Relaxed structures from a DFT study of interstitial H at the coincidence interface of RhAl(110) with O-terminated α-quartz SiO2(0001)

They can include metastable forms and reference structures, such as a clean host or a free molecule. Learned potentials proposed many of the starting structures, and made any amorphous part.

A slab (Al61O72Rh61Si30, net moment 1.8 μB), relaxed in r2SCAN with the first 38 atoms held:
224
Lattice="0 8.4245 0 -14.8926 0 0 0 0 36.87" pbc="T T F"
Si -5.125 2.963 15.341
Si -7.641 7.001 15.289
Si -2.621 7.114 15.312
Si -10.2 2.523 15.372
Si -0.187 2.791 15.373
Si -12.622 6.789 15.406
O -1.437 8.027 15.895
O -3.936 3.695 16.121
O -11.61 2.44 16.175
O -14.025 6.661 16.205
O -8.972 6.839 16.205
O -6.437 7.47 16.239
O -1.427 2.673 16.416
O -6.325 2.757 16.416
O -9.073 2.814 16.507
O -14.063 3.468 16.507
O -3.625 6.866 16.564
O -11.574 7.216 16.624
Al -0.347 7.653 17.193
Al -12.498 3.417 17.413
Al -9.851 7.687 17.483
Al -3.614 3.521 17.828
Al -6.742 3.625 17.899
Al -0.682 3.595 17.859
Al -6.664 7.776 17.946
Al -9.608 3.59 18.023
Al -3.731 7.873 18.018
Rh -2.101 1.332 18.122
Al -12.581 7.77 18.12
Rh -14.122 1.272 18.214
Rh -8.294 1.284 18.189
Rh -11.154 1.368 18.217
Rh -5.258 1.433 18.183
Rh -11.219 5.459 18.215
Rh -14.065 5.607 18.196
Rh -8.239 5.644 18.19
Rh -5.18 5.597 18.221
Rh -2.212 5.625 18.195
O -2.697 1.073 6.508
O -13.012 4.64 6.486
O -11.648 4.571 6.514
O -6.119 5.243 6.562
O -13.929 0.965 6.736
O -4.053 1.092 6.678
O -8.344 1.604 6.657
O -1.816 4.678 6.801
O -5.16 6.241 7.386
O -7.437 2.307 7.787
Si -12.137 4.247 8.125
Si -8.459 1.108 8.197
Si -3.385 1.305 8.245
Si -6.048 5.132 8.175
Si -13.524 1.272 8.273
O -12.835 2.767 8.274
O -2.744 2.817 8.414
Si -2 4.286 8.367
O -7.972 8.081 8.628
O -12.64 5.627 8.846
O -2.723 8.341 8.806
O -12.718 8.358 8.787
O -5.321 3.945 8.933
O -10.709 3.972 8.89
O -9.749 1.474 9.076
O -7.261 5.616 9.105
O -2.625 5.623 9.077
O -4.717 1.412 9.213
O -0.619 4.007 9.192
O -14.768 1.43 9.322
Si -12.797 7.001 9.697
Si -7.819 6.96 9.787
Si -2.85 7.065 9.806
Si -10.312 2.769 9.875
Si -5.256 2.716 9.976
Si -0.333 2.737 10.149
O -14.221 6.912 10.447
O -9.219 6.579 10.471
O -4.323 6.97 10.482
O -6.721 2.408 10.597
O -11.593 2.262 10.721
O -9.19 3.29 10.901
O -11.7 7.133 10.889
O -6.832 7.528 10.929
O -1.67 2.362 10.968
O -1.811 7.328 11.033
O -14.064 3.163 11.186
O -4.236 3.152 11.156
Si -10.265 7.038 11.601
Si -5.391 7.343 11.631
Si -7.806 2.985 11.651
Si -0.336 7.182 11.66
Si -12.631 2.823 11.813
Si -2.837 2.932 11.918
O -9.788 0.035 12.216
O -7.313 4.389 12.255
O -5.033 0.314 12.376
O -14.765 0.057 12.535
O -12.081 4.189 12.454
O -2.412 4.361 12.537
O -0.329 5.959 12.728
O -5.468 6.162 12.741
O -8.042 1.907 12.833
O -10.29 6.007 12.865
O -12.738 1.703 12.963
O -2.984 1.84 13.091
Si -8.895 0.666 13.404
Si -6.375 5.008 13.41
Si -1.314 4.977 13.536
Si -13.731 0.638 13.63
Si -4.068 0.76 13.596
Si -11.14 4.839 13.575
O -5.475 3.825 14.023
O -0.4 3.78 14.141
O -3.332 7.842 14.079
O -7.884 8.028 14.059
O -10.203 3.735 14.287
O -12.784 7.913 14.273
O -9.893 1.149 14.596
O -7.29 5.574 14.614
O -14.507 1.39 14.843
O -4.83 1.443 14.838
O -12.098 5.426 14.757
O -2.037 5.706 14.775
Al -0.718 1.442 20.142
Al -6.706 1.459 20.132
Al -3.685 1.47 20.08
Rh -2.2 3.541 20.117
Rh -14.126 3.569 20.134
Al -6.683 5.681 20.123
Al -3.691 5.667 20.149
Al -0.728 5.673 20.113
Al -9.66 1.449 20.17
Al -12.638 1.462 20.166
Rh -11.141 3.545 20.185
Rh -8.149 3.575 20.157
Rh -5.185 3.569 20.158
Al -12.631 5.65 20.189
Al -9.666 5.677 20.159
Rh -14.135 7.743 20.19
Rh -11.118 7.768 20.184
Rh -8.162 7.779 20.183
Rh -5.186 7.797 20.161
Rh -2.221 7.8 20.171
Al -12.636 3.562 22.226
Al -9.661 3.568 22.226
Al -6.661 3.572 22.226
Al -3.695 3.566 22.209
Al -0.712 3.566 22.196
Rh -2.207 5.667 22.248
Al -12.633 7.776 22.218
Al -9.638 7.78 22.245
Al -6.685 7.788 22.221
Al -3.688 7.791 22.214
Al -0.728 7.777 22.228
Rh -14.122 1.458 22.255
Rh -11.145 1.46 22.287
Rh -8.165 1.481 22.271
Rh -5.181 1.466 22.255
Rh -2.21 1.481 22.262
Rh -14.129 5.672 22.27
Rh -11.139 5.676 22.277
Rh -8.159 5.672 22.27
Rh -5.187 5.691 22.259
Al -0.717 1.469 24.346
Rh -14.12 3.575 24.333
Rh -8.168 3.575 24.346
Rh -5.186 3.58 24.34
Rh -2.205 3.584 24.34
Al -3.697 5.678 24.346
Rh -14.121 7.787 24.333
Rh -11.138 7.785 24.349
Rh -8.161 7.795 24.35
Rh -5.19 7.79 24.35
Rh -2.213 7.785 24.337
Al -12.64 1.468 24.372
Al -9.659 1.471 24.371
Al -6.667 1.473 24.356
Al -3.691 1.476 24.365
Rh -11.143 3.578 24.355
Al -12.633 5.679 24.354
Al -9.647 5.679 24.363
Al -6.681 5.682 24.355
Al -0.718 5.68 24.355
Rh -14.131 1.454 26.422
Rh -11.145 1.472 26.433
Rh -8.165 1.469 26.421
Rh -5.188 1.503 26.435
Rh -2.184 1.477 26.423
Rh -14.107 5.695 26.4
Rh -11.138 5.679 26.421
Rh -8.166 5.684 26.421
Rh -5.197 5.654 26.42
Rh -2.216 5.675 26.412
Al -3.72 7.795 26.45
Al -12.639 3.573 26.479
Al -9.654 3.575 26.491
Al -6.706 3.577 26.47
Al -3.693 3.573 26.48
Al -0.691 3.564 26.465
Al -12.611 7.792 26.458
Al -9.657 7.788 26.486
Al -6.678 7.79 26.482
Al -0.712 7.802 26.472
Rh -11.15 3.555 28.48
Rh -8.161 3.574 28.487
Rh -14.123 3.668 28.46
Rh -2.216 3.659 28.521
Rh -14.098 7.688 28.474
Rh -2.209 7.698 28.466
Rh -11.148 7.797 28.477
Rh -8.167 7.787 28.478
Rh -5.2 7.801 28.459
Al -3.578 1.4 28.555
Al -12.767 1.474 28.639
Al -9.655 1.467 28.63
Al -6.695 1.46 28.649
Rh -5.2 3.559 28.551
Al -12.594 5.666 28.644
Al -9.665 5.678 28.631
Al -6.686 5.691 28.65
Al -3.739 5.74 28.561
Al -0.702 5.668 28.603
Rh -0.672 1.5 28.839
Al -0.713 8.131 30.34
Al -3.681 3.571 30.367
